Relaxed surfaces of ZrC4Ca2O2Hf3 (Pmma)

Miller indices refer to the conventional cell with roughly a = 4.7 Å, b = 4.7 Å, c = 14.3 Å. A slab's termination, or an adsorbate's site, needn't be the most stable one. Unless it was free, the lattice is the bulk crystal's, which may come from another functional.

A (001) slab (8 C, 4 Ca, 6 Hf, 4 O and 2 Zr atoms), relaxed in r2SCAN:
24
Lattice="4.673 0 0 0 4.6738 0 0 0 26.9136" pbc="T T F"
Ca 1.168 0 7.527
Ca 3.505 2.337 7.535
O 3.505 0 7.676
O 1.168 2.337 7.68
C 1.168 0 9.956
Hf 3.505 0 9.959
Hf 1.168 2.337 9.963
C 3.505 2.337 9.975
Zr 1.168 0 12.293
C 3.505 0 12.269
C 1.168 2.337 12.284
Hf 3.505 2.337 12.292
C 1.168 0 14.645
Zr 3.505 0 14.621
Hf 1.168 2.337 14.622
C 3.505 2.337 14.63
C 1.168 2.337 16.939
Hf 1.168 0 16.955
C 3.505 0 16.957
Hf 3.505 2.337 16.951
O 1.168 0 19.237
O 3.505 2.337 19.233
Ca 3.505 0 19.387
Ca 1.168 2.337 19.378

A (001) slab with CO added as an adsorbate (17 C, 8 Ca, 12 Hf, 9 O and 4 Zr atoms), relaxed in r2SCAN with the first 24 atoms held:
50
Lattice="4.673 4.6738 0 -4.673 4.6738 0 0 0 26.9136" pbc="T T F"
Ca -1.168 2.337 6.285
Ca -3.505 4.674 6.277
Ca 1.168 4.674 6.277
Ca -1.168 7.011 6.285
O 1.168 2.337 6.43
O -1.168 4.674 6.426
O 3.505 4.674 6.426
O 1.168 7.011 6.43
C -1.168 2.337 8.725
Hf 1.168 2.337 8.713
C -3.505 4.674 8.706
Hf -1.168 4.674 8.709
C 1.168 4.674 8.706
Hf 3.505 4.674 8.709
C -1.168 7.011 8.725
Hf 1.168 7.011 8.713
Hf -1.168 2.337 11.042
C 1.168 2.337 11.034
Zr -3.505 4.674 11.043
C -1.168 4.674 11.019
Zr 1.168 4.674 11.043
C 3.505 4.674 11.019
Hf -1.168 7.011 11.042
C 1.168 7.011 11.034
C -1.169 2.337 13.378
Hf 1.168 2.337 13.377
C -3.505 4.673 13.394
Zr -1.168 4.674 13.375
C 1.168 4.674 13.394
Zr 3.505 4.674 13.375
C -1.168 7.011 13.378
Hf 1.168 7.011 13.376
Hf -1.165 2.337 15.712
C 1.168 2.337 15.685
Hf -3.505 4.677 15.715
C -1.168 4.674 15.707
Hf 1.168 4.671 15.715
C 3.505 4.674 15.707
Hf -1.171 7.011 15.712
C 1.168 7.011 15.684
O -1.178 2.337 17.96
O -3.505 4.664 17.964
O 1.168 4.683 17.964
O -1.159 7.011 17.96
Ca -1.168 4.674 18.147
Ca 3.505 4.674 18.147
Ca 1.168 7.011 18.128
Ca 1.168 2.337 18.177
C 1.168 2.337 20.933
O 1.168 2.337 22.073

A (001) slab with CO added as an adsorbate (17 C, 8 Ca, 12 Hf, 9 O and 4 Zr atoms), relaxed in r2SCAN with the first 24 atoms held:
50
Lattice="4.673 4.6738 0 -4.673 4.6738 0 0 0 26.9136" pbc="T T F"
Ca -1.168 2.337 6.285
Ca -3.505 4.674 6.277
Ca 1.168 4.674 6.277
Ca -1.168 7.011 6.285
O 1.168 2.337 6.43
O -1.168 4.674 6.426
O 3.505 4.674 6.426
O 1.168 7.011 6.43
C -1.168 2.337 8.725
Hf 1.168 2.337 8.713
C -3.505 4.674 8.706
Hf -1.168 4.674 8.709
C 1.168 4.674 8.706
Hf 3.505 4.674 8.709
C -1.168 7.011 8.725
Hf 1.168 7.011 8.713
Hf -1.168 2.337 11.042
C 1.168 2.337 11.034
Zr -3.505 4.674 11.043
C -1.168 4.674 11.019
Zr 1.168 4.674 11.043
C 3.505 4.674 11.019
Hf -1.168 7.011 11.042
C 1.168 7.011 11.034
C -1.168 2.337 13.39
Hf 1.173 2.336 13.371
C -3.505 4.674 13.387
Zr -1.169 4.679 13.37
C 1.168 4.674 13.378
Zr 3.505 4.668 13.37
C -1.169 7.01 13.396
Hf 1.163 7.011 13.371
Hf -1.169 2.337 15.618
C 1.163 2.336 15.702
Hf -3.503 4.676 15.738
C -1.17 4.668 15.722
Hf 1.168 4.674 15.728
C 3.509 4.679 15.716
Hf -1.169 7.01 15.688
C 1.173 7.014 15.697
O 1.18 4.685 17.899
O -1.163 2.343 18.031
O -3.502 4.677 17.987
O -1.171 7.008 18.017
Ca 1.222 2.362 18.204
Ca 3.486 4.614 18.184
Ca -1.141 4.728 18.211
Ca 1.11 6.993 18.176
C -1.273 2.236 19.46
O -0.486 3.01 20.031
